Relaxed structures: YInO3/NaNb0.25Sb0.75O3 on SrTiO3(001)

Each layer is strained to the substrate's lattice, and an alloy is one ordered cell. In a superlattice, the layers' middles were held while the interfaces relaxed.

Bulk NaNb0.25Sb0.75O3, strained in its (001) plane, started from a⁻a⁻c⁻ tilts (NaNb0.25Sb0.75O3), relaxed in r2SCAN:
{"group": "P-1", "cell": {"a": 5.524, "b": 5.524, "c": 7.67, "alpha": 90.03, "beta": 90.06, "gamma": 90.0}, "sites": [["Na", "2i", 0.0289, 0.5055, 0.2488], ["Na", "2i", 0.4721, 0.0082, 0.7507], ["Nb", "1a", 0, 0, 0], ["O", "2i", 0.0124, 0.9244, 0.749], ["O", "2i", 0.2131, 0.2889, 0.5458], ["O", "2i", 0.2212, 0.2803, 0.9613], ["O", "2i", 0.2793, 0.7792, 0.0374], ["O", "2i", 0.2876, 0.7884, 0.4565], ["O", "2i", 0.4799, 0.4133, 0.2505], ["Sb", "1b", 0, 0, 0.5], ["Sb", "1e", 0.5, 0.5, 0], ["Sb", "1h", 0.5, 0.5, 0.5]]}

A superlattice of the two layers (13 In, 11 Na, 3 Nb, 72 O, 8 Sb and 13 Y atoms), relaxed in r2SCAN:
120
Lattice="5.524 0 0 0 5.524 0 -0.0112 0.0202 48.3641" pbc="T T T"
O 3.774 0.783 0.157
O 4.729 3.656 0.167
O 0.41 0.118 1.877
Na 0.017 2.595 2.029
O 2.288 2.939 1.967
Na 2.736 5.347 2.024
O 3.945 1.203 3.476
O 4.369 3.967 3.513
Sb 0.002 0.021 3.834
Sb 2.758 2.786 3.826
O 1.16 1.606 4.171
O 1.597 4.391 4.201
O 3.233 2.665 5.744
Na 2.731 0.18 5.768
Na 0.038 2.931 5.756
O 5.103 5.477 5.754
O 1.216 1.55 7.383
O 1.545 4.309 7.373
Nb 5.52 0.007 7.67
Sb 2.758 2.769 7.67
O 3.971 1.229 7.967
O 4.3 3.989 7.956
O 0.413 0.078 9.595
Na 5.474 2.617 9.582
O 2.278 2.882 9.591
Na 2.787 5.374 9.578
O 3.922 1.188 11.154
O 4.349 3.946 11.171
Sb 5.518 0.011 11.505
Sb 2.756 2.773 11.505
O 1.163 1.6 11.838
O 1.589 4.358 11.856
Na 2.725 0.172 13.431
O 3.234 2.664 13.419
Na 0.038 2.929 13.427
O 5.099 5.468 13.415
O 1.538 4.317 15.04
O 1.209 1.561 15.054
Nb 5.514 0.01 15.339
Sb 2.751 2.777 15.334
O 3.969 1.245 15.64
O 4.289 4.002 15.618
Na 5.484 2.583 17.175
Na 2.769 5.372 17.19
O 0.432 0.094 17.263
O 2.241 2.903 17.262
O 4.388 3.915 18.687
O 3.871 1.127 18.765
Sb 2.809 2.795 19.147
Sb 5.473 5.519 19.168
O 1.215 1.535 19.563
O 1.646 4.405 19.597
O 3.317 2.579 20.992
O 4.905 5.35 21.018
Y 2.65 0.372 21.227
Na 0.048 2.989 21.196
O 1.196 1.629 22.516
O 1.946 4.624 22.808
In 2.738 2.786 23.245
In 0.106 5.517 23.231
O 3.921 1.128 23.729
O 4.49 3.877 23.832
Y 2.919 5.229 25.188
O 0.801 0.391 25.316
Y 5.392 2.465 25.279
O 1.991 3.142 25.309
O 3.854 1.132 26.648
O 4.434 3.887 26.699
In 5.516 0.027 27.375
In 2.764 2.788 27.378
O 1.088 1.684 28.057
O 1.652 4.436 28.075
Y 2.607 0.342 29.478
O 3.538 2.423 29.477
Y 0.135 3.11 29.473
O 4.728 5.191 29.481
O 1.07 1.693 30.917
O 1.669 4.455 30.917
In 5.513 0.02 31.581
In 2.751 2.782 31.581
O 3.832 1.11 32.245
O 4.431 3.872 32.245
O 0.769 0.377 33.679
Y 5.376 2.458 33.679
O 1.97 3.139 33.679
Y 2.887 5.22 33.679
O 3.832 1.11 35.113
O 4.431 3.872 35.113
In 5.513 0.02 35.777
In 2.751 2.782 35.777
O 1.07 1.693 36.441
O 1.669 4.455 36.441
Y 2.614 0.344 37.875
O 3.531 2.425 37.875
Y 0.125 3.106 37.875
O 4.732 5.187 37.875
O 1.069 1.692 39.316
O 1.676 4.451 39.315
In 2.755 2.774 39.974
In -0.006 5.536 39.972
O 3.844 1.106 40.649
O 4.431 3.869 40.652
O 0.791 0.361 42.075
Y 5.375 2.439 42.076
O 1.975 3.12 42.083
Y 2.912 5.2 42.08
O 3.866 1.08 43.514
O 4.442 3.844 43.528
In 2.743 2.738 44.166
In 0.037 5.503 44.157
O 1.096 1.631 44.884
O 1.684 4.406 44.867
O 3.491 2.419 46.241
Y 2.643 0.287 46.323
Y 0.118 3.032 46.324
O 4.836 5.198 46.31
O 1.064 1.456 47.736
O 1.58 4.36 47.704
In 2.816 2.747 48.337
Nb 5.423 5.458 48.35
